Relaxed structures: Fm-3m ZrB12(111) on P63mc Ru7B3(10-10)

3 cells of ZrB12(111) on 2 of Ru7B3(10-10), with [1-21] along [1-213]; the film is strained by +3.9% and −4.9% in the plane and +0.2% along its normal. The learned potential PET-MAD placed the film on the substrate, for up to three pairs of terminations. DFT then relaxed up to 6 Å on each side of the interface, with the rest of the substrate held and the rest of the film rigid, and the same atoms of each slab alone.

The interface (132 B, 56 Ru and 9 Zr atoms), relaxed in r2SCAN+rVV10:
197
Lattice="4.6995 7.4536 0 -4.6995 7.4536 0 0 0 38.4" pbc="T T F"
Ru -0.206 3.723 7.112
Ru -0.206 11.177 7.112
Ru -1.564 6.035 7.337
Ru 3.135 6.035 7.337
Ru -1.56 8.865 7.34
Ru 3.14 8.865 7.34
B 1.051 2.009 7.37
B 1.043 5.44 7.365
B 1.051 9.462 7.37
B 1.043 12.893 7.365
Ru -3.824 7.452 7.982
Ru 0.876 7.452 7.982
Ru 2.194 3.724 8.258
Ru 2.194 11.177 8.258
B -1.153 7.448 8.763
B 3.547 7.448 8.763
Ru -0.043 2.343 9.278
Ru -0.043 5.108 9.275
Ru -0.043 9.796 9.278
Ru -0.043 12.562 9.275
Ru -2.407 6.022 9.833
Ru 2.293 6.022 9.833
Ru -2.405 8.882 9.831
Ru 2.295 8.882 9.831
B 1.32 3.728 10.234
B 1.32 11.182 10.234
Ru -4.695 7.453 10.581
Ru 0.004 7.453 10.581
Ru -1.535 3.726 11.22
Ru -1.535 11.18 11.22
B -1.105 5.843 11.508
B 3.594 5.843 11.508
B -1.106 9.064 11.508
B 3.594 9.064 11.508
Ru 0.83 2.366 11.942
Ru 0.83 5.087 11.942
Ru 0.83 9.82 11.942
Ru 0.83 12.541 11.942
Ru -2.345 7.454 12.172
Ru 2.355 7.454 12.172
Ru -4.694 7.454 13.283
Ru 0.005 7.454 13.283
Ru -1.508 5.092 13.533
Ru 3.191 5.098 13.545
Ru -1.484 9.819 13.548
Ru 3.179 9.804 13.536
B -3.468 9.072 13.947
B -3.48 5.826 13.958
B 1.232 5.838 13.973
B 1.208 9.071 13.961
Ru 0.873 3.756 14.332
Ru 0.863 11.177 14.284
Ru -2.308 7.426 14.815
Ru 2.341 7.464 14.886
B -1.167 3.732 15.168
B -0.964 11.213 15.267
Ru -0.085 1.29 15.608
Ru 0.017 6.128 15.697
Ru -0.047 8.885 15.729
Ru -0.019 13.538 15.681
Ru -2.475 9.769 16.087
Ru 2.374 5.095 16.24
Ru -2.377 5.153 16.246
Ru 2.31 9.796 16.239
B -3.339 7.355 16.701
B 1.271 7.507 16.778
Ru -0.042 3.696 16.951
Ru -0.006 11.335 17.157
B -0.962 9.518 17.699
B -0.997 5.366 17.832
Ru -1.515 7.406 17.835
Ru 3.157 7.503 17.8
B -1.161 2.165 17.899
Ru 0.775 1.369 18.095
Ru 0.973 5.928 18.276
B 3.339 5.303 18.439
Ru -2.392 10.792 18.439
Ru 0.815 8.778 18.613
Ru 0.729 13.68 18.59
Ru -2.265 3.842 18.688
B -0.783 8.014 19.945
B -0.769 9.781 19.867
B 0.788 2.435 19.999
B 2.397 4.806 19.969
B -2.38 7.179 19.959
B 4.001 7.255 20.022
B 2.37 7.972 20.037
B 0.747 7.232 20.076
B -3.915 8.062 20.121
B 0.836 10.441 20.102
B -0.692 12.97 20.112
B -0.776 3.074 20.198
B -0.787 4.716 20.215
B -2.368 5.499 20.16
B 2.353 9.665 20.167
B 0.833 12.171 20.177
B 0.739 5.501 20.321
B -2.295 10.536 20.418
B -1.397 8.946 21.433
B 3.375 6.376 21.534
B 1.734 7.124 21.524
B -2.881 7.941 21.524
B 1.897 5.374 21.6
B -3.065 9.634 21.586
B 1.757 10.444 21.649
B -1.383 3.86 21.68
B -2.925 4.72 21.661
Zr -0.953 6.393 22.077
Zr 3.759 8.832 22.142
Zr -0.584 11.352 22.114
B -3.45 7.213 22.942
B 1.158 7.91 22.922
B -0.383 8.861 22.911
B 1.142 2.941 22.977
B -0.348 3.896 23.009
B 1.285 4.649 22.971
B 1.222 9.639 22.979
B 1.212 12.958 22.992
B -0.337 13.841 22.96
B 0.638 2.185 24.409
B -0.953 2.995 24.415
B -0.947 4.717 24.412
B 2.231 4.712 24.406
B -2.467 5.476 24.403
B 0.643 5.524 24.41
B -2.468 7.197 24.406
B 0.638 7.154 24.409
B 3.752 7.201 24.412
B -4.056 8.009 24.41
B -0.952 7.964 24.415
B 2.232 7.96 24.403
B -0.947 9.686 24.412
B 2.231 9.681 24.406
B -2.467 10.445 24.403
B 0.643 10.493 24.41
B 0.638 12.124 24.409
B -0.953 12.933 24.415
B 0.11 2.999 25.859
B 1.692 3.848 25.853
B 0.118 4.712 25.858
B -3.008 6.332 25.853
B 0.11 7.968 25.859
B 1.692 8.817 25.853
B 0.118 9.681 25.858
B 0.11 12.937 25.859
B 0.118 14.65 25.858
Zr 2.209 6.338 26.549
Zr -2.49 8.822 26.549
Zr 2.209 11.307 26.549
B -0.442 2.231 27.224
B -0.437 5.475 27.225
B -2.005 6.334 27.236
B -0.442 7.2 27.224
B 4.263 7.96 27.225
B 2.694 8.818 27.236
B -0.437 10.444 27.225
B -2.005 11.303 27.236
B -0.442 12.169 27.224
B 0.605 2.224 28.661
B -0.973 3.034 28.687
B -0.975 4.671 28.686
B 2.125 4.713 28.681
B -2.575 5.474 28.682
B 0.606 5.479 28.663
B -2.575 7.198 28.681
B 0.605 7.193 28.661
B 3.725 7.155 28.686
B -4.094 7.964 28.663
B -0.973 8.003 28.687
B 2.125 7.959 28.682
B -0.975 9.64 28.686
B 2.125 9.682 28.681
B -2.575 10.444 28.682
B 0.606 10.448 28.663
B 0.605 12.162 28.661
B -0.973 12.972 28.687
B -0.012 1.369 30.121
B -1.538 5.485 30.145
B -0.012 6.338 30.121
B -1.538 7.193 30.145
B 3.162 7.97 30.145
B 3.162 9.678 30.145
B -1.538 10.454 30.145
B -0.012 11.307 30.121
B -1.538 12.162 30.145
Zr 0.648 3.856 30.584
Zr 0.648 8.825 30.584
Zr 0.648 13.794 30.584
B -2.221 4.652 31.389
B 2.48 5.539 31.393
B 1.091 6.337 31.389
B 2.479 7.137 31.389
B -2.22 8.024 31.393
B -3.609 8.822 31.389
B -2.221 9.622 31.389
B 2.48 10.508 31.393
B 1.091 11.306 31.389

The strained slab of Fm-3m ZrB12(111) alone (108 B and 9 Zr atoms), relaxed in r2SCAN+rVV10:
117
Lattice="4.6995 7.4536 0 -4.6995 7.4536 0 0 0 25.6" pbc="T T F"
B -0.675 8.337 7.047
B 0.873 2.663 7.125
B -0.676 3.368 7.069
B 0.893 7.646 7.11
B 0.884 12.6 7.1
B -0.674 13.29 7.071
B 2.614 4.97 7.328
B -2.09 7.472 7.312
B 2.596 9.971 7.333
B -0.616 5.106 7.372
B -2.196 5.724 7.356
B 4.076 7.576 7.377
B 2.51 8.216 7.35
B -0.601 10.065 7.361
B -2.193 10.663 7.396
B 0.847 10.909 7.448
B 0.832 5.944 7.481
B -3.877 8.421 7.485
B 1.63 7.19 8.646
B 1.631 12.176 8.644
B -1.366 3.978 8.668
B 3.342 6.47 8.675
B -1.371 8.974 8.661
B -3.091 9.664 8.655
B 1.871 5.5 8.789
B -2.823 7.98 8.782
B 1.845 10.489 8.793
Zr -0.858 1.51 9.512
Zr -0.84 6.474 9.521
Zr -0.771 11.448 9.5
B 1.138 3.016 10.099
B -0.375 3.969 10.112
B 1.26 4.729 10.135
B -3.437 7.222 10.134
B 1.147 7.992 10.093
B -0.377 8.937 10.108
B 1.25 9.708 10.137
B 1.153 12.964 10.099
B -0.367 13.909 10.115
B 0.641 2.26 11.57
B -0.95 3.07 11.577
B -0.945 4.791 11.573
B 2.234 4.787 11.567
B -2.465 5.55 11.565
B 0.646 5.599 11.571
B 0.641 7.229 11.57
B -2.466 7.271 11.567
B 3.755 7.276 11.573
B -0.95 8.039 11.577
B 2.235 8.035 11.565
B -4.054 8.084 11.571
B -0.945 9.761 11.573
B 2.234 9.756 11.567
B -2.465 10.519 11.565
B 0.646 10.568 11.571
B 0.641 12.198 11.57
B -0.95 13.008 11.577
B 0.112 3.073 13.02
B 1.694 3.922 13.015
B 0.12 4.786 13.02
B -3.005 6.407 13.015
B -4.579 7.271 13.02
B 0.112 8.042 13.02
B 1.694 8.892 13.015
B 0.121 9.756 13.02
B 0.112 13.011 13.02
Zr 2.212 6.412 13.71
Zr -2.488 8.897 13.71
Zr 2.212 11.381 13.71
B -0.44 2.306 14.385
B -0.434 5.55 14.386
B -2.003 6.408 14.398
B -0.44 7.275 14.385
B 4.265 8.035 14.386
B 2.697 8.893 14.398
B -0.434 10.519 14.386
B -2.003 11.377 14.398
B -0.44 12.244 14.385
B 0.608 2.299 15.823
B -0.971 3.109 15.848
B -0.972 4.746 15.847
B 2.127 4.788 15.843
B -2.572 5.549 15.844
B 0.608 5.554 15.825
B 3.727 7.23 15.847
B -2.572 7.273 15.843
B 0.608 7.268 15.823
B -4.092 8.039 15.825
B 2.127 8.034 15.844
B -0.971 8.078 15.848
B -0.972 9.715 15.847
B 2.127 9.757 15.843
B -2.572 10.518 15.844
B 0.608 10.523 15.825
B 0.608 12.237 15.823
B -0.971 13.047 15.848
B -0.009 1.444 17.283
B -1.535 5.56 17.307
B -0.009 6.413 17.283
B -1.535 7.268 17.307
B 3.164 8.044 17.307
B 3.165 9.752 17.307
B -1.535 10.529 17.307
B -0.009 11.382 17.283
B -1.535 12.237 17.307
Zr 0.651 3.931 17.746
Zr 0.651 8.9 17.746
Zr 0.651 13.869 17.746
B -2.218 4.727 18.55
B 2.482 5.614 18.555
B 1.093 6.412 18.55
B 2.481 7.212 18.55
B -2.217 8.099 18.555
B -3.606 8.897 18.55
B -2.219 9.696 18.55
B 2.482 10.583 18.555
B 1.093 11.381 18.55

The interface (132 B, 56 Ru and 9 Zr atoms), relaxed in r2SCAN+rVV10:
197
Lattice="4.6995 7.4536 0 -4.6995 7.4536 0 0 0 38.4" pbc="T T F"
Ru 1.922 3.712 6.789
Ru 1.922 11.166 6.789
Ru -0.363 3.729 7.512
Ru -0.363 11.182 7.512
B 1.013 2.025 7.928
B 1.014 5.42 7.926
Ru -1.623 5.961 7.92
Ru 3.076 5.961 7.92
Ru -1.617 8.945 7.921
Ru 3.083 8.945 7.921
B 1.013 9.479 7.928
B 1.014 12.874 7.926
Ru -3.868 7.453 8.61
Ru 0.832 7.453 8.61
Ru 2.33 3.727 9.249
Ru 2.33 11.181 9.249
B -1.176 7.449 9.366
B 3.523 7.449 9.366
Ru 0.001 2.327 9.854
Ru 0.001 5.122 9.852
Ru 0.001 9.781 9.854
Ru 0.001 12.576 9.852
Ru -2.373 6.054 10.471
Ru 2.326 6.054 10.471
Ru -2.371 8.85 10.468
Ru 2.329 8.85 10.468
B 1.201 3.728 11.003
B 1.201 11.181 11.003
Ru -4.671 7.454 11.207
Ru 0.028 7.454 11.207
Ru -1.477 3.726 11.835
Ru -1.477 11.179 11.835
B -1.105 5.847 12.165
B 3.594 5.847 12.165
B -1.105 9.06 12.165
B 3.594 9.06 12.165
Ru 0.83 2.366 12.604
Ru 0.83 5.087 12.604
Ru 0.83 9.82 12.604
Ru 0.83 12.541 12.604
Ru -2.345 7.454 12.834
Ru 2.355 7.454 12.834
Ru -0.008 7.451 13.9
Ru 4.691 7.457 13.9
Ru -1.489 5.095 14.202
Ru 3.168 5.089 14.16
Ru -1.532 9.817 14.16
Ru 3.211 9.812 14.202
B -3.481 5.832 14.62
B 1.197 5.847 14.644
B -3.502 9.06 14.644
B 1.219 9.074 14.62
Ru 0.876 3.726 14.938
Ru 0.835 11.18 14.943
Ru -2.356 7.451 15.504
Ru 2.343 7.455 15.505
B -1.125 11.18 15.904
B -0.935 3.726 15.975
Ru -0.076 8.89 16.305
Ru -0.077 13.471 16.305
Ru -0.064 1.459 16.387
Ru -0.064 5.992 16.387
Ru -2.398 5.068 16.855
Ru 2.273 5.135 16.923
Ru -2.427 9.771 16.923
Ru 2.302 9.838 16.855
B -3.512 7.408 17.301
B 1.186 7.498 17.301
Ru -0.224 11.18 17.793
Ru -0.135 3.726 18.006
Ru 3.113 7.443 18.252
Ru -1.586 7.463 18.253
B 3.216 5.383 18.814
Ru 0.79 9.061 18.775
B -1.483 9.523 18.814
Ru 0.789 13.298 18.775
B -1.589 5.127 18.868
B 3.112 9.778 18.868
Ru 0.696 1.301 19.009
Ru 0.697 6.151 19.009
B -0.659 10.331 20.091
B -0.659 12.028 20.091
B 0.77 2.889 20.433
B -2.479 4.627 20.366
B 0.77 4.563 20.433
B 2.348 5.276 20.423
B 2.31 7.011 20.364
B -0.817 7.065 20.43
B 3.883 7.841 20.43
B -2.39 7.894 20.364
B -2.351 9.629 20.424
B 2.221 10.278 20.366
B -0.838 2.052 20.487
B -0.838 5.4 20.487
B -3.897 7.147 20.487
B 0.802 7.759 20.487
B 0.757 9.471 20.809
B 0.757 12.888 20.809
B -0.283 2.87 21.903
B -1.847 3.726 21.866
B -0.284 4.582 21.903
B 2.819 6.192 21.861
B -0.21 7.999 21.855
B -1.881 8.712 21.861
B -0.502 9.721 21.87
B -0.502 12.638 21.871
B -0.21 14.36 21.854
Zr 2.106 3.727 22.547
Zr -2.181 6.23 22.532
Zr 2.518 8.677 22.533
B 0.261 7.138 23.237
B -4.439 7.768 23.236
B 0.234 2.043 23.258
B 0.234 5.409 23.258
B 1.815 6.24 23.262
B -2.885 8.664 23.262
B 0.217 10.334 23.252
B 1.814 11.178 23.258
B 0.217 12.025 23.253
B -0.778 2.101 24.699
B 0.811 2.913 24.703
B 0.816 4.543 24.702
B -2.298 4.59 24.705
B -0.778 5.348 24.696
B 2.406 5.353 24.709
B -3.884 7.027 24.702
B -0.778 7.07 24.699
B 2.401 7.074 24.705
B -2.293 7.837 24.709
B 3.921 7.833 24.696
B 0.811 7.882 24.703
B 0.816 9.512 24.702
B -2.298 9.559 24.705
B -0.778 10.318 24.696
B 2.406 10.322 24.709
B -0.778 12.039 24.699
B 0.811 12.851 24.703
B -0.238 1.236 26.146
B -0.238 6.205 26.146
B -0.238 11.174 26.146
B 1.344 5.356 26.152
B 1.336 7.069 26.152
B -3.356 7.841 26.152
B -3.364 9.554 26.152
B 1.344 10.325 26.152
B 1.336 12.038 26.152
Zr -0.756 3.726 26.842
Zr -0.756 8.695 26.842
Zr -0.756 13.664 26.842
B 1.896 4.589 27.517
B -2.809 5.348 27.518
B -1.241 6.207 27.53
B -2.804 7.073 27.517
B 1.891 7.833 27.518
B 3.459 8.691 27.53
B 1.896 9.558 27.517
B -2.809 10.318 27.518
B -1.241 11.176 27.53
B -0.671 2.102 28.974
B 0.848 2.868 28.956
B -2.271 4.544 28.979
B 0.848 4.582 28.954
B -0.671 5.347 28.976
B 2.427 5.392 28.98
B 2.429 7.028 28.979
B -3.851 7.066 28.954
B -0.671 7.071 28.974
B 0.848 7.837 28.956
B 4.029 7.832 28.976
B -2.272 7.876 28.98
B -2.271 9.513 28.979
B 0.848 9.551 28.954
B -0.671 10.317 28.976
B 2.427 10.361 28.98
B -0.671 12.04 28.974
B 0.848 12.806 28.956
B 1.466 3.727 30.415
B -1.708 5.358 30.438
B -3.234 6.211 30.415
B -1.708 7.066 30.439
B 2.992 7.843 30.438
B 1.466 8.696 30.415
B 2.991 9.551 30.439
B -1.708 10.327 30.438
B -1.708 12.035 30.439
Zr 0.805 6.213 30.878
Zr -3.894 8.698 30.878
Zr 0.805 11.182 30.878
B -1.026 2.928 31.687
B 0.363 3.726 31.682
B -1.025 4.526 31.682
B 3.675 7.01 31.682
B -1.026 7.897 31.687
B 0.363 8.695 31.682
B -1.025 9.495 31.682
B -1.026 12.866 31.687
B 0.363 13.664 31.682

The interface (132 B, 56 Ru and 9 Zr atoms), relaxed in r2SCAN+rVV10:
197
Lattice="4.6995 7.4536 0 -4.6995 7.4536 0 0 0 38.4" pbc="T T F"
Ru 1.922 3.712 6.783
Ru 1.922 11.166 6.783
Ru -0.363 3.729 7.506
Ru -0.363 11.182 7.506
B 1.013 2.025 7.922
B 1.014 5.42 7.92
Ru -1.623 5.961 7.914
Ru 3.076 5.961 7.914
Ru -1.617 8.945 7.915
Ru 3.083 8.945 7.915
B 1.013 9.479 7.922
B 1.014 12.874 7.92
Ru -3.868 7.453 8.604
Ru 0.832 7.453 8.604
Ru 2.33 3.727 9.243
Ru 2.33 11.181 9.243
B -1.176 7.449 9.361
B 3.523 7.449 9.361
Ru 0.001 2.327 9.848
Ru 0.001 5.122 9.847
Ru 0.001 9.781 9.848
Ru 0.001 12.576 9.847
Ru -2.373 6.054 10.466
Ru 2.326 6.054 10.466
Ru -2.371 8.85 10.463
Ru 2.329 8.85 10.463
B 1.201 3.728 10.997
B 1.201 11.181 10.997
Ru -4.671 7.454 11.201
Ru 0.028 7.454 11.201
Ru -1.477 3.726 11.829
Ru -1.477 11.179 11.829
B -1.105 5.847 12.16
B 3.594 5.847 12.16
B -1.105 9.06 12.16
B 3.594 9.06 12.16
Ru 0.83 2.366 12.598
Ru 0.83 5.087 12.598
Ru 0.83 9.82 12.598
Ru 0.83 12.541 12.598
Ru -2.345 7.454 12.828
Ru 2.355 7.454 12.828
Ru -0.005 0.013 13.911
Ru -0.005 7.441 13.912
Ru -1.513 5.082 14.176
Ru 3.174 5.082 14.162
Ru -1.527 9.823 14.161
Ru 3.186 9.825 14.177
B -3.461 5.839 14.595
B 1.226 5.84 14.621
B -3.475 9.068 14.622
B 1.239 9.068 14.595
Ru 0.851 3.728 14.969
Ru 0.834 11.181 14.963
Ru -2.355 7.447 15.525
Ru 2.346 7.46 15.525
B -1.063 3.727 15.896
B -1.105 11.18 15.907
Ru -0.06 1.42 16.322
Ru -0.06 6.036 16.32
Ru -0.047 8.863 16.251
Ru -0.046 13.496 16.252
Ru -2.393 5.106 16.854
Ru 2.309 5.159 16.862
Ru -2.39 9.748 16.862
Ru 2.306 9.801 16.855
B 1.181 7.404 17.342
B -3.52 7.503 17.344
Ru -0.107 3.729 17.771
Ru -0.169 11.181 17.799
Ru 3.154 7.44 18.297
Ru -1.549 7.469 18.299
B -1.361 2.308 18.764
B -1.364 5.147 18.766
B 3.268 5.231 18.802
Ru 0.757 8.86 18.752
B -1.432 9.681 18.804
Ru 0.76 13.498 18.753
Ru 0.775 1.441 18.885
Ru 0.775 6.014 18.886
B -1.105 11.184 19.908
B 2.042 4.612 20.06
B -2.659 10.303 20.059
B -2.508 5.303 20.16
B -1.083 6.245 20.179
B -2.643 7.027 20.195
B 2.056 7.883 20.191
B 3.614 8.669 20.178
B 2.186 9.607 20.156
Zr -0.585 3.731 20.899
Zr 3.879 6.236 21.097
Zr -0.817 8.681 21.099
B 1.518 5.346 21.507
B 1.519 7.068 21.549
B -3.177 7.848 21.55
B -3.182 9.57 21.505
B 1.473 10.325 21.481
B -0.113 11.184 21.451
B 1.478 12.038 21.485
B -0.058 1.219 21.568
B -0.057 6.242 21.57
B 0.897 9.507 22.945
B 2.487 10.329 22.946
B 0.894 12.863 22.942
B -0.692 2.122 22.978
B 0.905 2.917 22.955
B 0.904 4.545 22.956
B -2.215 4.59 22.956
B -0.693 5.342 22.982
B 2.5 5.345 22.996
B -3.817 7.044 22.958
B -0.699 7.048 23.041
B 2.492 7.09 23.031
B -2.205 7.823 23.031
B 0.884 7.873 22.959
B 3.999 7.869 23.041
B -2.201 9.567 22.997
B -0.679 10.333 22.971
B -0.679 12.034 22.973
B 0.353 2.111 24.426
B 0.352 5.349 24.429
B 1.93 6.194 24.437
B 0.381 7.074 24.445
B -4.322 7.839 24.445
B -2.77 8.71 24.438
B 0.372 10.32 24.419
B 1.938 11.178 24.417
B 0.378 12.048 24.419
Zr -2.276 6.213 25.112
Zr 2.424 8.697 25.112
Zr -2.276 11.182 25.112
B -0.183 2.871 25.798
B -1.76 3.725 25.803
B -0.185 4.586 25.798
B 2.94 6.21 25.803
B -0.183 7.84 25.798
B -1.76 8.694 25.803
B -0.185 9.555 25.798
B -0.183 12.809 25.798
B -0.185 14.524 25.798
B -0.714 2.061 27.247
B 0.88 2.866 27.242
B 0.879 4.587 27.245
B -0.709 5.399 27.249
B -0.714 7.03 27.247
B -3.82 7.072 27.245
B 0.88 7.835 27.242
B 3.991 7.884 27.249
B 0.879 9.556 27.245
B -0.709 10.368 27.249
B -0.714 11.999 27.247
B 0.88 12.804 27.242
B -2.299 4.592 27.251
B 2.395 5.355 27.254
B 2.4 7.076 27.251
B -2.305 7.839 27.254
B -2.299 9.561 27.251
B 2.395 10.324 27.254
B -1.254 2.859 28.686
B 0.287 3.744 28.705
B -1.285 4.569 28.672
B 3.414 7.053 28.672
B -1.254 7.828 28.686
B 0.287 8.713 28.705
B -1.285 9.538 28.672
B -1.254 12.798 28.686
B 0.287 13.682 28.705
Zr 0.487 1.266 29.447
Zr 0.487 6.236 29.447
Zr 0.487 11.205 29.447
B -1.894 5.33 30.011
B 2.805 7.815 30.011
B -1.894 10.3 30.011
B -1.815 7.039 30.07
B 2.885 9.524 30.07
B -1.815 12.008 30.07
B 1.28 3.754 30.152
B -3.42 6.239 30.152
B 1.28 8.723 30.152
B -2.722 4.658 31.367
B 2.005 5.375 31.354
B 1.977 7.143 31.367
B -2.695 7.86 31.354
B -2.722 9.627 31.367
B 2.005 10.344 31.354
B -1.016 5.479 31.544
B 3.683 7.963 31.544
B -1.016 10.448 31.544
B 0.483 4.685 31.559
B -4.216 7.169 31.559
B 0.483 9.654 31.559
B -1.013 2.212 31.67
B 0.509 2.945 31.651
B -1.013 7.182 31.67
B 0.509 7.914 31.651
B -1.013 12.151 31.67
B 0.509 12.883 31.651

The strained slab of Fm-3m ZrB12(111) alone (108 B and 9 Zr atoms), relaxed in r2SCAN+rVV10:
117
Lattice="4.6995 7.4536 0 -4.6995 7.4536 0 0 0 25.6" pbc="T T F"
B 2.173 4.546 7.105
B -2.542 5.417 7.109
B -1.158 6.211 7.096
B -2.526 7.031 7.105
B 2.158 7.902 7.109
B 3.542 8.695 7.096
B 2.173 9.515 7.106
B -2.542 10.386 7.109
B -1.158 11.18 7.097
Zr -0.724 3.729 7.885
Zr -0.725 8.698 7.885
Zr -0.725 13.667 7.885
B 1.486 5.369 8.343
B 1.473 7.072 8.341
B -3.214 7.853 8.343
B -3.227 9.557 8.341
B 1.486 10.338 8.343
B 1.472 12.041 8.341
B -0.047 1.241 8.374
B -0.047 6.211 8.374
B -0.048 11.18 8.374
B -0.667 2.103 9.836
B 0.914 2.917 9.8
B -2.188 4.59 9.805
B 0.917 4.553 9.803
B -0.669 5.36 9.834
B 2.517 5.357 9.805
B -3.783 7.037 9.802
B -0.667 7.072 9.836
B 2.511 7.075 9.805
B -2.183 7.841 9.805
B 4.03 7.844 9.834
B 0.914 7.886 9.8
B 0.917 9.522 9.802
B -2.188 9.559 9.805
B -0.669 10.329 9.834
B 2.517 10.326 9.805
B -0.667 12.041 9.836
B 0.914 12.855 9.8
B 0.378 2.111 11.268
B 0.374 5.354 11.269
B 1.944 6.212 11.256
B 0.378 7.081 11.268
B -4.325 7.839 11.269
B -2.756 8.696 11.256
B 0.374 10.323 11.269
B 1.944 11.181 11.256
B 0.378 12.05 11.268
Zr -2.272 6.216 11.945
Zr 2.428 8.7 11.945
Zr -2.272 11.185 11.945
B -0.179 2.874 12.632
B -1.756 3.728 12.636
B -0.181 4.588 12.631
B 2.944 6.213 12.636
B -0.179 7.843 12.632
B -1.755 8.697 12.636
B -0.181 9.558 12.631
B -0.179 12.812 12.632
B -0.181 14.527 12.631
B -0.71 2.063 14.081
B 0.884 2.869 14.075
B -2.295 4.595 14.084
B 0.883 4.59 14.078
B -0.705 5.402 14.082
B 2.399 5.358 14.088
B -0.71 7.033 14.081
B -3.816 7.075 14.078
B 2.404 7.079 14.084
B -2.3 7.842 14.088
B 0.884 7.838 14.075
B 3.995 7.887 14.082
B -2.295 9.564 14.084
B 0.883 9.559 14.078
B 2.399 10.327 14.088
B -0.705 10.371 14.082
B -0.71 12.002 14.081
B 0.884 12.807 14.075
B -1.25 2.862 15.52
B 0.291 3.747 15.538
B -1.281 4.572 15.505
B 3.418 7.056 15.505
B -1.25 7.831 15.52
B 0.291 8.716 15.538
B -1.281 9.541 15.505
B -1.25 12.8 15.52
B 0.291 13.685 15.538
Zr 0.491 1.269 16.28
Zr 0.491 6.238 16.28
Zr 0.491 11.208 16.28
B -1.89 5.333 16.844
B 2.81 7.818 16.844
B -1.89 10.302 16.844
B -1.811 7.042 16.903
B 2.889 9.527 16.903
B -1.811 12.011 16.903
B 1.284 3.757 16.985
B -3.416 6.241 16.985
B 1.284 8.726 16.985
B -2.718 4.661 18.201
B 2.009 5.378 18.187
B 1.982 7.146 18.201
B -2.691 7.863 18.187
B -2.718 9.63 18.201
B 2.009 10.347 18.187
B 0.487 4.688 18.392
B -1.012 5.481 18.378
B -4.212 7.172 18.392
B 3.688 7.966 18.378
B 0.487 9.657 18.392
B -1.012 10.45 18.378
B -1.009 2.215 18.503
B 0.514 2.947 18.484
B -1.009 7.184 18.503
B 0.514 7.917 18.484
B -1.009 12.154 18.503
B 0.514 12.886 18.484
